Relaxed structures from a DFT study of In on Si's site at the coherent twin boundary on (111) in Si (Fd-3m)

They can include metastable forms, forms that only their symmetry keeps from distorting, and reference structures, such as a clean host or a free molecule. Many lattices were held, and may come from another functional. Learned potentials proposed many of the starting structures, and made any amorphous part.

A periodic cell with the fault and a point defect at one site (1 In and 287 Si atoms), relaxed in r2SCAN:
288
Lattice="11.54 -6.6626 0 0 13.3252 0 0 0 37.7229" pbc="T T T"
Si 5.77 -3.326 2.336
Si 9.622 -3.335 2.336
Si 3.847 -0.014 2.29
Si 7.695 -0.002 2.337
Si 1.912 3.338 2.29
Si 5.782 3.338 2.29
Si 9.612 3.328 2.336
Si 0.005 6.659 2.337
Si 3.847 6.664 2.338
Si 7.689 6.659 2.336
Si 11.538 6.661 2.338
Si 1.923 9.999 2.336
Si 3.847 2.22 2.952
Si 7.693 -4.442 3.12
Si 1.926 -1.104 3.124
Si 5.768 -1.104 3.124
Si 9.62 -1.113 3.123
Si 0.007 2.219 3.125
Si 7.687 2.219 3.124
Si 1.929 5.547 3.125
Si 5.765 5.547 3.124
Si 9.613 5.55 3.123
Si 0 8.883 3.12
Si 3.847 8.887 3.123
Si 11.506 -4.453 5.485
Si 7.694 -4.442 5.477
Si 5.797 -1.135 5.485
Si 9.625 -1.115 5.48
In 3.847 2.221 5.464
Si 7.728 2.21 5.485
Si 9.61 5.548 5.481
Si 1.916 5.587 5.485
Si 5.778 5.587 5.485
Si 0.001 8.883 5.477
Si 3.847 8.891 5.48
Si 1.898 12.19 5.485
Si 3.847 -2.212 6.268
Si 7.712 -2.24 6.266
Si 1.794 1.035 6.327
Si 5.901 1.035 6.327
Si 9.643 1.103 6.266
Si 0.009 4.437 6.268
Si 7.686 4.437 6.268
Si 11.522 4.423 6.266
Si 3.847 4.591 6.327
Si 1.917 7.798 6.266
Si 5.778 7.798 6.266
Si 9.592 7.766 6.266
Si 3.848 -2.221 8.622
Si 7.698 -2.221 8.622
Si 1.894 1.093 8.649
Si 5.801 1.093 8.649
Si 9.619 1.107 8.622
Si 0 4.442 8.622
Si 7.695 4.442 8.622
Si 11.538 4.442 8.622
Si 3.848 4.477 8.649
Si 1.926 7.775 8.622
Si 5.769 7.776 8.622
Si 9.616 7.77 8.622
Si 5.774 -3.329 9.413
Si 9.618 -3.335 9.413
Si 3.848 0.001 9.407
Si 7.712 -0.011 9.447
Si 1.925 3.331 9.407
Si 5.77 3.331 9.407
Si 9.617 3.328 9.413
Si 0.004 6.664 9.413
Si 3.847 6.683 9.447
Si 7.691 6.664 9.413
Si 11.523 6.652 9.447
Si 1.922 9.996 9.413
Si 5.772 -3.329 11.787
Si 9.619 -3.335 11.787
Si 3.848 0 11.781
Si 7.708 -0.008 11.809
Si 1.924 3.331 11.781
Si 5.771 3.331 11.782
Si 9.616 3.328 11.787
Si 0.004 6.662 11.787
Si 3.847 6.678 11.809
Si 7.691 6.662 11.787
Si 11.528 6.655 11.809
Si 1.923 9.997 11.787
Si 3.848 -2.219 12.575
Si 7.698 -2.228 12.586
Si 1.922 1.109 12.573
Si 5.774 1.109 12.573
Si 9.625 1.11 12.586
Si 0.002 4.44 12.575
Si 3.847 4.445 12.573
Si 7.693 4.44 12.575
Si 11.537 4.434 12.586
Si 1.92 7.779 12.586
Si 5.775 7.779 12.586
Si 9.61 7.773 12.586
Si 9.614 -5.551 14.936
Si 3.847 -2.221 14.928
Si 7.694 -2.225 14.935
Si 1.924 1.11 14.925
Si 5.77 1.11 14.925
Si 9.621 1.112 14.936
Si 0.001 4.441 14.927
Si 3.847 4.441 14.925
Si 7.694 4.441 14.928
Si 1.921 7.775 14.936
Si 5.774 7.775 14.936
Si 0 11.1 14.936
Si 7.694 -4.442 15.725
Si 1.924 -1.11 15.712
Si 5.771 -1.11 15.712
Si 9.618 -1.112 15.714
Si 0.001 2.22 15.712
Si 3.847 2.22 15.711
Si 7.694 2.22 15.712
Si 1.924 5.551 15.712
Si 5.77 5.551 15.712
Si 9.616 5.551 15.714
Si 0.001 8.883 15.725
Si 3.847 8.884 15.714
Si 7.694 -4.442 18.075
Si 1.924 -1.111 18.066
Si 5.77 -1.111 18.066
Si 9.617 -1.111 18.067
Si 0.001 2.221 18.066
Si 3.847 2.22 18.065
Si 7.693 2.221 18.066
Si 1.924 5.551 18.066
Si 5.77 5.551 18.066
Si 9.617 5.551 18.067
Si 0 8.883 18.075
Si 3.847 8.883 18.067
Si 0.001 -0.001 18.85
Si 7.694 0 18.85
Si 3.847 6.662 18.85
Si 5.769 -3.331 18.853
Si 9.618 -3.332 18.853
Si 3.847 0 18.851
Si 1.924 3.33 18.851
Si 5.77 3.33 18.851
Si 9.616 3.331 18.853
Si 0.001 6.661 18.853
Si 7.693 6.661 18.853
Si 1.925 9.994 18.852
Si 5.769 -3.331 21.206
Si 9.617 -3.332 21.206
Si 0 0 21.204
Si 3.846 0 21.204
Si 7.693 0 21.204
Si 1.923 3.331 21.204
Si 5.77 3.331 21.204
Si 9.616 3.331 21.206
Si 0 6.661 21.206
Si 3.846 6.662 21.204
Si 7.693 6.661 21.206
Si 1.924 9.994 21.205
Si 9.617 -5.553 21.988
Si 3.846 -2.221 21.989
Si 7.693 -2.221 21.988
Si 1.923 1.11 21.988
Si 5.77 1.11 21.988
Si 9.616 1.11 21.988
Si 0 4.441 21.989
Si 3.846 4.441 21.988
Si 7.693 4.441 21.989
Si 1.923 7.773 21.988
Si 5.77 7.773 21.988
Si 0 11.104 21.988
Si 9.616 -5.553 24.342
Si 3.846 -2.221 24.342
Si 7.693 -2.221 24.342
Si 1.923 1.11 24.342
Si 5.769 1.11 24.342
Si 9.616 1.11 24.342
Si -0.001 4.441 24.342
Si 3.846 4.441 24.342
Si 7.692 4.441 24.342
Si 1.923 7.773 24.341
Si 5.769 7.773 24.341
Si -0.001 11.104 24.342
Si 7.693 -4.442 25.124
Si 1.923 -1.111 25.125
Si 5.769 -1.111 25.125
Si 9.616 -1.111 25.125
Si -0.001 2.221 25.125
Si 3.846 2.221 25.126
Si 7.692 2.221 25.125
Si 1.922 5.552 25.125
Si 5.769 5.552 25.125
Si 9.616 5.552 25.125
Si -0.001 8.883 25.124
Si 3.846 8.883 25.125
Si 7.692 -4.442 27.476
Si 1.923 -1.111 27.476
Si 5.768 -1.111 27.476
Si 9.615 -1.111 27.476
Si -0.001 2.221 27.476
Si 3.845 2.221 27.477
Si 7.692 2.221 27.476
Si 11.539 2.221 27.476
Si 1.922 5.551 27.476
Si 5.769 5.551 27.476
Si 9.615 5.552 27.476
Si 3.845 8.883 27.476
Si 5.769 -3.332 28.264
Si 9.615 -3.332 28.264
Si 0 0 28.261
Si 3.845 0 28.265
Si 7.691 0 28.261
Si 11.539 0 28.264
Si 1.922 3.331 28.265
Si 5.769 3.331 28.265
Si 9.616 3.331 28.264
Si 3.845 6.662 28.261
Si 7.692 6.663 28.264
Si 1.922 9.993 28.264
Si 9.615 -3.331 30.636
Si 0.001 0.001 30.632
Si 3.845 0 30.638
Si 7.69 0.001 30.632
Si 11.538 0 30.636
Si 1.922 3.331 30.638
Si 5.769 3.331 30.638
Si 9.616 3.331 30.636
Si 3.845 6.66 30.631
Si 7.693 6.663 30.636
Si 1.922 9.993 30.636
Si 5.769 9.993 30.636
Si 7.692 -4.442 31.425
Si 11.538 -4.442 31.423
Si 5.769 -1.111 31.423
Si 9.612 -1.108 31.418
Si 3.845 2.22 31.427
Si 7.693 2.22 31.423
Si 11.539 2.221 31.425
Si 1.922 5.553 31.423
Si 5.769 5.553 31.423
Si 9.619 5.554 31.418
Si 3.845 8.879 31.418
Si 1.921 12.214 31.423
Si 7.692 -4.442 33.778
Si 11.538 -4.441 33.775
Si 5.769 -1.112 33.774
Si 9.608 -1.106 33.768
Si 3.846 2.221 33.78
Si 7.693 2.221 33.775
Si 1.921 5.553 33.775
Si 5.77 5.553 33.775
Si 9.623 5.556 33.768
Si -0.001 8.883 33.778
Si 3.846 8.875 33.767
Si 1.922 12.213 33.775
Si 11.53 -2.216 34.544
Si 7.702 4.447 34.544
Si 3.846 11.093 34.544
Si 9.616 -5.552 34.562
Si 7.691 -2.221 34.562
Si 1.92 1.109 34.56
Si 5.771 1.109 34.56
Si 9.615 1.111 34.562
Si 3.846 4.444 34.56
Si 1.922 7.772 34.562
Si 5.769 7.772 34.562
Si 0 11.104 34.562
Si 9.617 -5.551 36.918
Si 7.691 -2.221 36.918
Si 11.525 -2.213 36.892
Si 1.923 1.11 36.914
Si 5.77 1.11 36.914
Si 9.616 1.111 36.918
Si 3.846 4.442 36.914
Si 7.708 4.45 36.891
Si 1.922 7.771 36.918
Si 5.77 7.771 36.918
Si 0.001 11.104 36.918
Si 3.846 11.087 36.891
Si 9.616 -3.33 37.701
Si 0 0 37.704
Si 3.846 -0.026 37.671
Si 7.693 0 37.703
Si 11.538 -0.001 37.702
Si 1.9 3.344 37.672
Si 5.792 3.344 37.671
Si 9.616 3.332 37.701
Si 3.846 6.662 37.704
Si 7.695 6.662 37.701
Si 1.924 9.992 37.701
Si 5.768 9.993 37.701

A periodic cell with the fault and a point defect at one site (1 In and 287 Si atoms), relaxed in r2SCAN:
288
Lattice="11.54 -6.6626 0 0 13.3252 0 0 0 37.7229" pbc="T T T"
Si 9.591 -3.325 2.337
Si 3.847 -0.154 2.276
Si 0.007 0.004 2.338
Si 7.686 0.003 2.338
Si 11.521 0.019 2.337
Si 9.642 3.337 2.337
Si 1.791 3.407 2.277
Si 5.902 3.407 2.276
Si 3.846 6.654 2.338
Si 7.712 6.681 2.337
Si 1.916 9.967 2.337
Si 5.777 9.968 2.337
Si 7.693 -4.442 3.129
Si 11.504 -4.432 3.12
Si 5.778 -1.147 3.12
Si 9.61 -1.107 3.125
In 3.847 2.22 3.133
Si 7.729 2.231 3.12
Si 1.896 5.577 3.12
Si 5.797 5.577 3.12
Si 9.623 5.555 3.125
Si 0 8.883 3.129
Si 3.847 8.876 3.125
Si 1.914 12.178 3.12
Si 7.694 -4.442 5.486
Si 1.928 -1.107 5.481
Si 5.766 -1.107 5.481
Si 9.614 -1.109 5.482
Si 0.007 2.222 5.481
Si 7.688 2.221 5.481
Si 1.926 5.546 5.481
Si 5.769 5.546 5.481
Si 9.62 5.553 5.482
Si 0.001 8.883 5.486
Si 3.848 8.879 5.482
Si 3.846 2.221 5.647
Si 9.622 -5.551 6.269
Si 7.69 -2.219 6.269
Si 1.913 1.103 6.313
Si 5.781 1.103 6.313
Si 9.613 1.112 6.269
Si 0 4.442 6.268
Si 7.695 4.442 6.268
Si 3.847 4.454 6.313
Si 1.925 7.768 6.269
Si 5.77 7.768 6.269
Si 0.004 11.106 6.269
Si 3.847 11.102 6.268
Si 3.848 -2.222 8.623
Si 7.696 -2.221 8.625
Si 9.618 1.108 8.625
Si 0.001 4.441 8.623
Si 7.694 4.441 8.623
Si 1.925 7.773 8.625
Si 5.77 7.774 8.625
Si 9.617 7.771 8.625
Si -0.001 11.104 8.625
Si 1.903 1.098 8.653
Si 5.792 1.097 8.653
Si 3.848 4.465 8.653
Si 5.772 -3.331 9.413
Si 9.618 -3.333 9.413
Si 3.847 -0.002 9.416
Si 7.708 -0.009 9.437
Si 1.924 3.331 9.416
Si 5.772 3.331 9.416
Si 9.617 3.329 9.413
Si 0.002 6.663 9.413
Si 3.848 6.678 9.436
Si 7.693 6.662 9.412
Si 11.527 6.654 9.437
Si 1.923 9.994 9.413
Si 5.772 -3.331 11.787
Si 9.618 -3.333 11.787
Si 3.848 -0.003 11.789
Si 7.702 -0.005 11.803
Si 1.923 3.331 11.789
Si 5.772 3.331 11.789
Si 9.617 3.329 11.787
Si 0.002 6.662 11.787
Si 3.848 6.671 11.803
Si 7.693 6.662 11.787
Si 11.534 6.657 11.803
Si 1.924 9.994 11.787
Si 3.848 -2.223 12.576
Si 7.696 -2.226 12.581
Si 1.923 1.109 12.576
Si 5.772 1.109 12.576
Si 9.622 1.111 12.581
Si 0.001 4.441 12.576
Si 3.848 4.443 12.576
Si 7.695 4.441 12.576
Si 1.922 7.776 12.581
Si 5.774 7.776 12.581
Si 9.613 7.773 12.581
Si -0.001 11.099 12.581
Si 9.615 -5.552 14.932
Si 3.848 -2.222 14.928
Si 7.695 -2.224 14.932
Si 1.924 1.11 14.927
Si 5.771 1.11 14.927
Si 9.62 1.111 14.932
Si 0 4.441 14.928
Si 3.848 4.441 14.927
Si 7.695 4.441 14.928
Si 1.922 7.774 14.932
Si 5.773 7.774 14.932
Si 0.001 11.101 14.932
Si 7.694 -4.442 15.719
Si 1.924 -1.111 15.711
Si 5.771 -1.111 15.711
Si 9.618 -1.111 15.713
Si 0.001 2.22 15.711
Si 3.848 2.22 15.71
Si 7.694 2.22 15.711
Si 1.924 5.552 15.711
Si 5.771 5.552 15.711
Si 9.617 5.551 15.713
Si 0.001 8.883 15.719
Si 3.848 8.883 15.713
Si 7.694 -4.442 18.07
Si 1.924 -1.111 18.065
Si 5.77 -1.111 18.065
Si 9.617 -1.111 18.066
Si 0.001 2.221 18.065
Si 3.847 2.22 18.064
Si 7.694 2.221 18.065
Si 1.924 5.552 18.065
Si 5.771 5.552 18.065
Si 9.617 5.552 18.066
Si 0.001 8.883 18.07
Si 3.847 8.883 18.066
Si 0.001 0 18.849
Si 3.847 0 18.848
Si 7.694 0 18.849
Si 1.924 3.331 18.848
Si 5.77 3.331 18.848
Si 3.847 6.662 18.849
Si 5.77 -3.331 18.851
Si 9.618 -3.332 18.851
Si 9.616 3.331 18.851
Si 0.001 6.662 18.851
Si 7.694 6.662 18.851
Si 1.924 9.994 18.851
Si 5.77 -3.331 21.204
Si 9.617 -3.331 21.204
Si 0 0 21.203
Si 3.847 0 21.202
Si 7.693 0 21.203
Si 1.923 3.331 21.202
Si 5.77 3.331 21.202
Si 9.616 3.331 21.204
Si 0 6.662 21.204
Si 3.847 6.663 21.202
Si 7.693 6.662 21.204
Si 1.924 9.994 21.204
Si 9.617 -5.552 21.987
Si 3.847 -2.22 21.987
Si 7.693 -2.221 21.987
Si 1.924 1.111 21.986
Si 5.77 1.111 21.986
Si 9.616 1.11 21.987
Si 0 4.441 21.986
Si 3.847 4.442 21.986
Si 7.693 4.442 21.986
Si 1.924 7.773 21.987
Si 5.77 7.773 21.987
Si 0 11.105 21.987
Si 9.616 -5.552 24.34
Si 3.846 -2.221 24.339
Si 7.693 -2.22 24.34
Si 1.923 1.111 24.339
Si 5.769 1.111 24.339
Si 9.616 1.111 24.34
Si -0.001 4.442 24.339
Si 3.846 4.442 24.339
Si 7.693 4.442 24.339
Si 1.923 7.773 24.34
Si 5.769 7.773 24.34
Si -0.001 11.105 24.34
Si 7.693 -4.441 25.123
Si 1.923 -1.11 25.122
Si 5.769 -1.11 25.122
Si 9.616 -1.11 25.123
Si 0 2.222 25.122
Si 3.846 2.221 25.123
Si 7.692 2.222 25.122
Si 1.922 5.552 25.122
Si 5.77 5.552 25.122
Si 9.616 5.553 25.123
Si -0.001 8.884 25.123
Si 3.846 8.884 25.123
Si 7.692 -4.441 27.474
Si 1.923 -1.11 27.473
Si 5.768 -1.11 27.473
Si 9.615 -1.11 27.474
Si -0.001 2.223 27.473
Si 3.846 2.222 27.475
Si 7.692 2.223 27.473
Si 1.921 5.552 27.473
Si 5.77 5.552 27.473
Si 9.616 5.553 27.474
Si -0.001 8.884 27.474
Si 3.846 8.884 27.474
Si 5.769 -3.33 28.262
Si 9.615 -3.331 28.262
Si 0 0.002 28.257
Si 3.846 0.001 28.263
Si 7.691 0.002 28.257
Si 1.922 3.332 28.263
Si 5.769 3.332 28.263
Si 9.616 3.332 28.262
Si -0.001 6.663 28.262
Si 3.846 6.662 28.257
Si 7.692 6.663 28.262
Si 1.922 9.995 28.262
Si 5.769 -3.331 30.635
Si 9.615 -3.331 30.634
Si 0.002 0.003 30.627
Si 3.845 0.001 30.636
Si 7.689 0.003 30.627
Si 11.538 0.001 30.635
Si 1.922 3.332 30.636
Si 5.768 3.332 30.636
Si 9.616 3.332 30.634
Si 3.845 6.66 30.627
Si 7.692 6.664 30.634
Si 1.922 9.994 30.634
Si 7.692 -4.441 31.424
Si 11.539 -4.442 31.421
Si 1.921 -1.109 31.421
Si 5.769 -1.109 31.421
Si 9.61 -1.107 31.414
Si 3.845 2.222 31.426
Si 7.692 2.221 31.421
Si 11.539 2.221 31.424
Si 1.923 5.553 31.421
Si 5.768 5.553 31.421
Si 9.621 5.556 31.414
Si 3.845 8.878 31.414
Si 7.692 -4.441 33.776
Si 11.539 -4.441 33.773
Si 1.923 -1.11 33.773
Si 5.768 -1.11 33.773
Si 9.605 -1.104 33.762
Si 3.845 2.221 33.78
Si 7.692 2.222 33.773
Si 1.922 5.552 33.773
Si 5.769 5.552 33.773
Si 9.626 5.558 33.762
Si -0.001 8.884 33.776
Si 3.845 8.872 33.762
Si 11.526 -2.213 34.536
Si 7.705 4.449 34.536
Si 3.846 11.09 34.536
Si 9.617 -5.551 34.56
Si 7.69 -2.22 34.56
Si 1.921 1.11 34.565
Si 5.769 1.111 34.565
Si 9.614 1.112 34.56
Si 3.845 4.442 34.565
Si 1.922 7.771 34.56
Si 5.769 7.771 34.56
Si 0.001 11.105 34.56
Si 9.617 -5.551 36.916
Si 7.691 -2.221 36.916
Si 11.522 -2.211 36.881
Si 1.923 1.11 36.921
Si 5.769 1.111 36.921
Si 9.615 1.112 36.916
Si 3.846 4.44 36.921
Si 7.71 4.451 36.881
Si 1.922 7.771 36.916
Si 5.77 7.771 36.916
Si 0.002 11.104 36.915
Si 3.846 11.084 36.881
Si 9.615 -3.33 37.701
Si -0.001 -0.001 37.705
Si 3.846 -0.035 37.674
Si 7.693 0 37.705
Si 11.537 0 37.701
Si 1.892 3.348 37.674
Si 5.799 3.348 37.674
Si 9.617 3.333 37.701
Si 3.846 6.662 37.705
Si 7.695 6.662 37.701
Si 1.924 9.991 37.701
Si 5.768 9.992 37.702

A periodic cell with the fault and a point defect at one site (1 In and 287 Si atoms), relaxed in r2SCAN:
288
Lattice="11.54 -6.6626 0 0 13.3252 0 0 0 37.7229" pbc="T T T"
In 0.001 0 -0.003
Si 5.769 -3.329 2.342
Si 9.62 -3.337 2.341
Si 3.842 0.002 2.341
Si 7.695 0 2.346
Si 1.923 3.326 2.341
Si 5.775 3.334 2.342
Si 9.622 3.336 2.341
Si 0.002 6.66 2.342
Si 3.849 6.663 2.346
Si 7.701 6.664 2.341
Si 1.921 9.999 2.341
Si 0.002 0.001 2.512
Si 7.694 -4.441 3.128
Si 5.767 -1.107 3.13
Si 9.619 -1.115 3.13
Si 3.849 2.222 3.128
Si 7.699 2.224 3.13
Si 1.925 5.548 3.13
Si 5.776 5.555 3.13
Si 0.002 8.883 3.128
Si 3.845 8.887 3.13
Si 1.937 -1.117 3.175
Si 0.002 2.235 3.175
Si 9.606 5.546 3.175
Si 7.695 -4.441 5.485
Si 1.946 -1.122 5.516
Si 5.772 -1.111 5.487
Si 9.62 -1.109 5.487
Si 0.002 2.246 5.517
Si 3.849 2.221 5.485
Si 7.694 2.221 5.488
Si 9.598 5.54 5.517
Si 1.925 5.553 5.487
Si 5.772 5.551 5.487
Si 0.002 8.883 5.485
Si 3.85 8.884 5.488
Si 9.618 -5.552 6.274
Si 3.863 -2.228 6.295
Si 7.697 -2.22 6.271
Si 1.926 1.111 6.274
Si 5.771 1.11 6.271
Si 9.618 1.112 6.271
Si 3.848 4.442 6.271
Si 7.681 4.434 6.295
Si 0.002 4.458 6.295
Si 1.926 7.774 6.271
Si 5.773 7.772 6.271
Si 0.002 11.103 6.274
Si 9.616 -5.551 8.626
Si 3.857 -2.226 8.64
Si 7.696 -2.221 8.624
Si 1.927 1.112 8.626
Si 5.771 1.11 8.625
Si 9.618 1.111 8.624
Si 3.848 4.442 8.624
Si 7.686 4.437 8.64
Si 0.002 4.452 8.641
Si 1.926 7.773 8.625
Si 5.772 7.773 8.625
Si 0.002 11.102 8.626
Si 5.779 -3.335 9.422
Si 9.618 -3.33 9.415
Si 0.002 0 9.41
Si 3.85 -0.001 9.415
Si 7.695 0 9.413
Si 1.925 3.333 9.415
Si 5.765 3.327 9.422
Si 9.617 3.33 9.415
Si 0.002 6.671 9.422
Si 3.849 6.663 9.413
Si 7.694 6.662 9.415
Si 1.926 9.993 9.415
Si 5.775 -3.333 11.792
Si 9.618 -3.331 11.788
Si 0.001 0 11.783
Si 3.848 -0.001 11.788
Si 7.695 0 11.786
Si 1.925 3.332 11.787
Si 5.768 3.329 11.792
Si 9.618 3.331 11.787
Si 0.001 6.666 11.792
Si 3.848 6.662 11.786
Si 7.694 6.662 11.787
Si 1.925 9.993 11.787
Si 9.618 -5.553 12.573
Si 3.849 -2.222 12.574
Si 7.696 -2.22 12.577
Si 1.924 1.11 12.573
Si 5.771 1.108 12.577
Si 9.617 1.111 12.577
Si 0.001 4.443 12.574
Si 3.847 4.442 12.577
Si 7.694 4.441 12.574
Si 1.926 7.774 12.577
Si 5.772 7.771 12.577
Si 0.001 11.104 12.573
Si 9.618 -5.553 14.924
Si 3.848 -2.221 14.926
Si 7.695 -2.221 14.928
Si 1.924 1.11 14.924
Si 5.771 1.109 14.927
Si 9.617 1.11 14.927
Si 0.001 4.442 14.926
Si 3.847 4.442 14.927
Si 7.694 4.441 14.926
Si 1.925 7.773 14.927
Si 5.771 7.772 14.927
Si 0.001 11.104 14.924
Si 7.695 -4.442 15.709
Si 1.924 -1.111 15.708
Si 5.771 -1.111 15.71
Si 9.618 -1.11 15.71
Si 0.001 2.221 15.708
Si 3.847 2.22 15.709
Si 7.694 2.221 15.71
Si 1.924 5.552 15.71
Si 5.771 5.551 15.71
Si 9.617 5.552 15.708
Si 0.001 8.884 15.709
Si 3.848 8.883 15.71
Si 7.693 -4.442 18.062
Si 1.923 -1.111 18.061
Si 5.77 -1.111 18.063
Si 9.617 -1.111 18.063
Si 0 2.221 18.061
Si 3.846 2.221 18.062
Si 7.693 2.221 18.063
Si 1.923 5.552 18.063
Si 5.77 5.552 18.063
Si 9.617 5.552 18.061
Si 0 8.883 18.062
Si 3.847 8.884 18.063
Si 5.77 -3.332 18.846
Si 9.617 -3.332 18.846
Si 0 0 18.846
Si 3.846 0 18.846
Si 7.693 0 18.846
Si 1.923 3.331 18.846
Si 5.77 3.331 18.846
Si 9.617 3.332 18.846
Si 0 6.663 18.846
Si 3.847 6.662 18.846
Si 7.694 6.662 18.846
Si 1.923 9.994 18.846
Si 5.769 -3.331 21.199
Si 9.616 -3.332 21.199
Si -0.001 0 21.199
Si 3.845 0 21.199
Si 7.692 0 21.2
Si 1.922 3.331 21.199
Si 5.769 3.331 21.199
Si 9.616 3.331 21.199
Si -0.001 6.662 21.199
Si 3.846 6.663 21.2
Si 7.693 6.663 21.199
Si 1.922 9.994 21.199
Si 9.616 -5.552 21.983
Si 3.845 -2.221 21.984
Si 7.692 -2.221 21.983
Si 1.922 1.11 21.984
Si 5.769 1.111 21.982
Si 9.616 1.11 21.982
Si -0.001 4.441 21.984
Si 3.846 4.441 21.982
Si 7.693 4.442 21.983
Si 1.922 7.773 21.983
Si 5.769 7.773 21.982
Si -0.001 11.104 21.983
Si 9.615 -5.552 24.337
Si 3.844 -2.22 24.337
Si 7.691 -2.221 24.335
Si 11.538 -2.221 24.337
Si 1.922 1.111 24.337
Si 5.768 1.111 24.335
Si 9.616 1.11 24.335
Si 3.846 4.442 24.335
Si 7.692 4.442 24.337
Si 11.538 4.442 24.337
Si 1.921 7.773 24.335
Si 5.768 7.774 24.335
Si 7.692 -4.441 25.12
Si 11.538 -4.442 25.121
Si 1.921 -1.11 25.121
Si 5.768 -1.109 25.118
Si 9.614 -1.111 25.118
Si 3.845 2.221 25.12
Si 7.693 2.22 25.118
Si 11.538 2.221 25.12
Si 1.923 5.552 25.118
Si 5.768 5.554 25.118
Si 9.616 5.553 25.121
Si 3.844 8.883 25.118
Si 7.691 -4.441 27.472
Si 11.538 -4.442 27.473
Si 1.92 -1.11 27.473
Si 5.768 -1.108 27.468
Si 9.613 -1.111 27.469
Si 3.845 2.222 27.472
Si 7.694 2.22 27.468
Si 11.538 2.221 27.472
Si 1.924 5.551 27.468
Si 5.769 5.555 27.468
Si 9.616 5.553 27.472
Si 3.843 8.883 27.468
Si 11.538 -6.662 28.265
Si 5.764 -3.329 28.251
Si 9.615 -3.331 28.259
Si 3.845 0 28.259
Si 7.691 0 28.26
Si 11.538 -0.004 28.251
Si 1.921 3.332 28.259
Si 5.772 3.334 28.251
Si 9.615 3.332 28.259
Si 3.845 6.663 28.26
Si 7.692 6.662 28.259
Si 1.922 9.995 28.259
Si 5.759 -3.325 30.62
Si 9.615 -3.331 30.632
Si -0.001 0.001 30.639
Si 3.846 0.002 30.631
Si 7.692 0.001 30.633
Si 11.539 -0.011 30.62
Si 1.923 3.332 30.631
Si 5.779 3.338 30.62
Si 9.616 3.331 30.631
Si 3.846 6.663 30.633
Si 7.692 6.664 30.631
Si 1.922 9.994 30.632
Si 7.679 -4.434 31.401
Si 11.539 -4.44 31.428
Si 1.923 -1.11 31.428
Si 5.768 -1.109 31.422
Si 9.615 -1.111 31.422
Si 3.858 2.229 31.4
Si 7.694 2.222 31.422
Si 1.923 5.551 31.422
Si 5.77 5.554 31.422
Si 9.615 5.552 31.428
Si -0.001 8.869 31.4
Si 3.844 8.884 31.422
Si 7.676 -4.431 33.743
Si 3.864 2.232 33.743
Si 0 8.864 33.743
Si 1.923 -1.109 33.781
Si 5.769 -1.108 33.776
Si 9.615 -1.111 33.776
Si 0 2.221 33.782
Si 7.695 2.221 33.776
Si 1.924 5.551 33.776
Si 5.771 5.555 33.776
Si 9.617 5.553 33.782
Si 3.845 8.884 33.776
Si 9.587 -5.534 34.535
Si 1.953 1.129 34.535
Si 0 11.071 34.534
Si 3.847 -2.22 34.565
Si 7.691 -2.22 34.562
Si 5.771 1.113 34.562
Si 9.618 1.109 34.562
Si 0 4.443 34.564
Si 3.849 4.443 34.562
Si 7.693 4.442 34.565
Si 1.922 7.772 34.562
Si 5.769 7.776 34.562
Si 9.487 -5.476 36.861
Si 3.84 -2.216 36.921
Si 7.676 -2.201 36.92
Si 5.797 1.117 36.92
Si 9.61 1.085 36.92
Si 2.055 1.188 36.859
Si 0.001 4.434 36.921
Si 7.702 4.446 36.921
Si 3.866 4.462 36.92
Si 1.932 7.748 36.92
Si 5.745 7.78 36.92
Si 0.001 10.952 36.859
Si 5.765 -3.327 37.708
Si 9.591 -3.305 37.703
Si 3.883 0.011 37.703
Si 7.694 0.001 37.712
Si 5.777 3.336 37.708
Si 9.609 3.296 37.703
Si 1.951 3.358 37.703
Si 0.001 6.656 37.708
Si 3.848 6.663 37.712
Si 7.659 6.674 37.703
Si 1.933 9.958 37.703
